Relaxed structures: Cmc21 WP2(010) on Fm-3m Cu(111)

4 cells of WP2(010) on 12 of Cu(111), with [001] along [10-1]; the film is strained by +3.4% and +1.5% in the plane and −1.1% along its normal. The learned potential PET-MAD placed the film on the substrate, for up to three pairs of terminations. DFT then relaxed up to 6 Å on each side of the interface, with the rest of the substrate held and the rest of the film rigid, and the same atoms of each slab alone.

The interface (72 Cu, 48 P and 24 W atoms), relaxed in r2SCAN+rVV10:
144
Lattice="-5.0479 0 0 0 -13.1148 0 0 0 40.32" pbc="T T F"
Cu -3.785 -12.391 6.521
Cu -1.261 -12.391 6.521
Cu -5.047 -10.205 6.521
Cu -2.523 -10.205 6.521
Cu -3.785 -8.019 6.521
Cu -1.261 -8.019 6.521
Cu -5.047 -5.834 6.521
Cu -2.523 -5.834 6.521
Cu -3.785 -3.648 6.521
Cu -1.261 -3.648 6.521
Cu -5.047 -1.462 6.521
Cu -2.523 -1.462 6.521
Cu -2.524 -11.663 8.549
Cu 0 -11.663 8.549
Cu -3.786 -9.477 8.549
Cu -1.262 -9.477 8.549
Cu -2.524 -7.291 8.549
Cu 0 -7.291 8.549
Cu -3.786 -5.106 8.549
Cu -1.262 -5.106 8.549
Cu -2.524 -2.92 8.549
Cu 0 -2.92 8.549
Cu -3.786 -0.734 8.549
Cu -1.262 -0.734 8.549
Cu -5.043 -13.113 10.582
Cu -2.519 -13.113 10.582
Cu -3.781 -10.927 10.582
Cu -1.257 -10.927 10.582
Cu -5.043 -8.741 10.582
Cu -2.519 -8.741 10.582
Cu -3.781 -6.555 10.582
Cu -1.257 -6.555 10.582
Cu -5.043 -4.369 10.582
Cu -2.519 -4.369 10.582
Cu -3.781 -2.184 10.582
Cu -1.257 -2.184 10.582
Cu -3.773 -12.375 12.627
Cu -1.232 -12.376 12.626
Cu -2.507 -10.18 12.633
Cu -1.252 -8.009 12.633
Cu -2.536 -5.827 12.628
Cu -0.003 -5.831 12.614
Cu -1.263 -3.631 12.63
Cu 0 -1.467 12.624
Cu -2.522 -1.44 12.613
Cu -5.021 -10.194 12.664
Cu -3.775 -8.013 12.65
Cu -3.798 -3.634 12.653
Cu -2.487 -11.634 14.63
Cu -1.27 -5.097 14.633
Cu -3.834 -0.749 14.645
Cu -4.995 -11.679 14.732
Cu -1.209 -9.456 14.704
Cu -5.018 -7.307 14.692
Cu -2.499 -7.29 14.706
Cu -3.836 -5.118 14.677
Cu -2.539 -2.852 14.66
Cu -1.24 -0.74 14.673
Cu -3.742 -9.461 14.757
Cu -0.034 -2.935 14.777
Cu -2.612 -13.113 16.512
Cu -2.585 -4.325 16.521
Cu -1.175 -10.952 16.683
Cu -1.143 -6.494 16.67
Cu -3.748 -10.921 16.817
Cu -2.422 -8.712 16.843
Cu -3.724 -6.532 16.791
Cu -3.884 -2.158 16.816
Cu -0.036 -13.082 16.919
Cu -4.969 -8.721 16.855
Cu -0.012 -4.376 16.932
Cu -1.301 -2.158 16.916
P -2.055 -3.766 18.538
P -2.054 -0.504 18.533
P -2.167 -10.333 18.561
P -2.168 -7.05 18.555
W -0.67 -11.963 19.682
W -0.714 -8.69 19.684
W -0.671 -5.418 19.683
W -0.637 -2.132 19.698
P -3.816 -3.776 19.814
P -3.813 -0.487 19.818
P -3.876 -10.326 19.851
P -3.873 -7.054 19.852
P -1.302 -10.324 21.432
P -1.303 -7.057 21.432
P -1.277 -3.779 21.427
P -1.276 -0.486 21.427
W -3.2 -11.971 21.64
W -3.217 -8.691 21.647
W -3.201 -5.41 21.638
W -3.185 -2.133 21.636
P -4.712 -10.33 22.842
P -4.712 -7.046 22.842
P -4.694 -3.766 22.839
P -4.694 -0.495 22.84
P -2.196 -11.985 23.957
P -2.196 -8.706 23.957
P -2.196 -5.428 23.957
P -2.196 -2.149 23.957
W -0.693 -10.314 25.119
W -0.693 -7.036 25.119
W -0.693 -3.757 25.119
W -0.693 -0.478 25.119
P -3.829 -11.945 25.388
P -3.829 -8.666 25.388
P -3.829 -5.387 25.388
P -3.829 -2.109 25.388
P -1.302 -11.946 26.905
P -1.302 -8.667 26.905
P -1.302 -5.389 26.905
P -1.302 -2.11 26.905
W -3.213 -10.318 27.173
W -3.213 -7.039 27.173
W -3.213 -3.76 27.173
W -3.213 -0.482 27.173
P -4.717 -11.991 28.337
P -4.717 -8.713 28.337
P -4.717 -5.434 28.337
P -4.717 -2.155 28.337
P -2.171 -10.335 29.469
P -2.171 -7.057 29.469
P -2.171 -3.778 29.469
P -2.171 -0.499 29.469
W -0.682 -11.977 30.667
W -0.682 -8.699 30.667
W -0.682 -5.42 30.667
W -0.682 -2.141 30.667
P -3.841 -10.338 30.836
P -3.841 -7.059 30.836
P -3.841 -3.78 30.836
P -3.841 -0.502 30.836
W -3.223 -11.978 32.521
W -3.223 -8.699 32.521
W -3.223 -5.421 32.521
W -3.223 -2.142 32.521
P -1.272 -10.333 32.565
P -1.272 -7.054 32.565
P -1.272 -3.776 32.565
P -1.272 -0.497 32.565
P -4.506 -10.332 33.876
P -4.506 -7.053 33.876
P -4.506 -3.775 33.876
P -4.506 -0.496 33.876

The strained slab of Cmc21 WP2(010) alone (48 P and 24 W atoms), relaxed in r2SCAN+rVV10:
72
Lattice="-5.0479 0 0 0 -13.1148 0 0 0 28.8" pbc="T T F"
P -2.017 -10.321 6.682
P -2.017 -7.042 6.682
P -2.017 -3.763 6.682
P -2.017 -0.485 6.682
W -0.681 -11.96 7.965
W -0.681 -8.681 7.965
W -0.681 -5.402 7.965
W -0.681 -2.123 7.965
P -3.768 -10.319 8.067
P -3.768 -7.041 8.067
P -3.768 -3.762 8.067
P -3.768 -0.483 8.067
P -1.256 -10.32 9.693
P -1.256 -7.042 9.693
P -1.256 -3.763 9.693
P -1.256 -0.484 9.693
W -3.175 -11.96 9.885
W -3.175 -8.681 9.885
W -3.175 -5.403 9.885
W -3.175 -2.124 9.885
P -4.675 -10.318 11.096
P -4.675 -7.04 11.096
P -4.675 -3.761 11.096
P -4.675 -0.482 11.096
P -2.176 -11.973 12.212
P -2.176 -8.695 12.212
P -2.176 -5.416 12.212
P -2.176 -2.137 12.212
W -0.673 -10.303 13.374
W -0.673 -7.024 13.374
W -0.673 -3.745 13.374
W -0.673 -0.467 13.374
P -3.808 -11.933 13.643
P -3.808 -8.655 13.643
P -3.808 -5.376 13.643
P -3.808 -2.097 13.643
P -1.281 -11.934 15.16
P -1.281 -8.656 15.16
P -1.281 -5.377 15.16
P -1.281 -2.098 15.16
W -3.193 -10.306 15.428
W -3.193 -7.027 15.428
W -3.193 -3.749 15.428
W -3.193 -0.47 15.428
P -4.696 -11.98 16.592
P -4.696 -8.701 16.592
P -4.696 -5.422 16.592
P -4.696 -2.144 16.592
P -2.151 -10.324 17.724
P -2.151 -7.045 17.724
P -2.151 -3.766 17.724
P -2.151 -0.488 17.724
W -0.662 -11.966 18.921
W -0.662 -8.687 18.921
W -0.662 -5.408 18.921
W -0.662 -2.13 18.921
P -3.82 -10.326 19.091
P -3.82 -7.048 19.091
P -3.82 -3.769 19.091
P -3.82 -0.49 19.091
W -3.202 -11.966 20.775
P -1.251 -10.321 20.82
W -3.202 -8.688 20.775
P -1.251 -7.043 20.82
W -3.202 -5.409 20.775
P -1.251 -3.764 20.82
W -3.202 -2.13 20.775
P -1.251 -0.485 20.82
P -4.486 -10.32 22.131
P -4.486 -7.042 22.131
P -4.486 -3.763 22.131
P -4.486 -0.484 22.131
